Relaxed crystal structures

RuOsSi2 (Fm-3m), relaxed in r2SCAN:
{"group": "Fm-3m", "cell": {"a": 5.85}, "sites": [["Ru", "4a", 0, 0, 0], ["Os", "4b", 0.5, 0.5, 0.5], ["Si", "8c", 0.25, 0.25, 0.25]]}

LiRuGa2 (Fm-3m), relaxed in r2SCAN:
{"group": "Fm-3m", "cell": {"a": 6.001}, "sites": [["Ru", "4a", 0, 0, 0], ["Li", "4b", 0.5, 0.5, 0.5], ["Ga", "8c", 0.25, 0.25, 0.25]]}

TiRuBe2 (Fm-3m), relaxed in PBE:
{"group": "Fm-3m", "cell": {"a": 5.68}, "sites": [["Ru", "4a", 0, 0, 0], ["Ti", "4b", 0.5, 0.5, 0.5], ["Be", "8c", 0.25, 0.25, 0.25]]}

Ru2AlSi (Fm-3m), relaxed in r2SCAN:
{"group": "Fm-3m", "cell": {"a": 5.869}, "sites": [["Si", "4a", 0, 0, 0], ["Al", "4b", 0.5, 0.5, 0.5], ["Ru", "8c", 0.25, 0.25, 0.25]]}

TiRu2Be (Fm-3m), relaxed in PBE:
{"group": "Fm-3m", "cell": {"a": 5.909}, "sites": [["Ti", "4a", 0, 0, 0], ["Be", "4b", 0.5, 0.5, 0.5], ["Ru", "8c", 0.25, 0.25, 0.25]]}

NbRu2Be (Fm-3m), relaxed in PBE:
{"group": "Fm-3m", "cell": {"a": 6.03}, "sites": [["Nb", "4a", 0, 0, 0], ["Be", "4b", 0.5, 0.5, 0.5], ["Ru", "8c", 0.25, 0.25, 0.25]]}

RuBe3 (Fm-3m), relaxed in r2SCAN:
{"group": "Fm-3m", "cell": {"a": 5.316}, "sites": [["Ru", "4a", 0, 0, 0], ["Be", "4b", 0.5, 0.5, 0.5], ["Be", "8c", 0.25, 0.25, 0.25]]}

Ru2BeAl (Fm-3m), relaxed in PBE:
{"group": "Fm-3m", "cell": {"a": 5.824}, "sites": [["Al", "4a", 0, 0, 0], ["Be", "4b", 0.5, 0.5, 0.5], ["Ru", "8c", 0.25, 0.25, 0.25]]}

CoRuAl2 (Fm-3m), relaxed in PBE:
{"group": "Fm-3m", "cell": {"a": 5.869}, "sites": [["Ru", "4a", 0, 0, 0], ["Co", "4b", 0.5, 0.5, 0.5], ["Al", "8c", 0.25, 0.25, 0.25]]}

RuCuBe2 (Fm-3m), relaxed in r2SCAN:
{"group": "Fm-3m", "cell": {"a": 5.421}, "sites": [["Ru", "4a", 0, 0, 0], ["Cu", "4b", 0.5, 0.5, 0.5], ["Be", "8c", 0.25, 0.25, 0.25]]}
